Relaxed surfaces of Pb2TiOF6 (C2/m)

Miller indices refer to the conventional cell with roughly a = 14.9 Å, b = 3.8 Å, c = 5.6 Å, beta = 110.4°. A slab's termination, or an adsorbate's site, needn't be the most stable one. Unless it was free, the lattice is the bulk crystal's, which may come from another functional.

A (20-1) slab (18 F, 3 O, 6 Pb and 3 Ti atoms), relaxed in r2SCAN with the first 12 atoms held:
30
Lattice="3.7848 0 0 1.8924 7.8252 0 0 0 29.883" pbc="T T F"
F 3.785 1.596 12.317
F 3.785 4.553 12.599
Ti 0 0 13.416
O 1.892 0 13.416
F 1.892 3.272 14.232
F 1.892 6.23 14.514
F 3.785 1.111 14.987
Pb 3.785 4.587 15.017
Pb 1.892 1.052 16.781
F 1.892 4.527 16.811
F 1.892 7.234 17.284
F 3.785 2.367 17.566
F 3.785 1.912 7.287
F 1.892 7.274 8.749
Ti 3.785 1.34 8.929
O 1.892 1.138 9.374
F 3.785 2.906 9.937
F 1.892 4.825 10.036
Pb 3.785 6.25 10.197
F 1.892 6.867 11.749
Pb 1.892 3.126 11.78
Ti 1.892 5.604 18.35
O 3.785 5.744 18.38
F 1.892 4.059 19.392
F 1.892 0.895 19.752
F 1.892 6.608 20.046
Pb 3.785 2.658 20.5
Pb 3.785 7.251 21.403
F 1.892 2.975 21.859
F 3.785 0.709 21.961
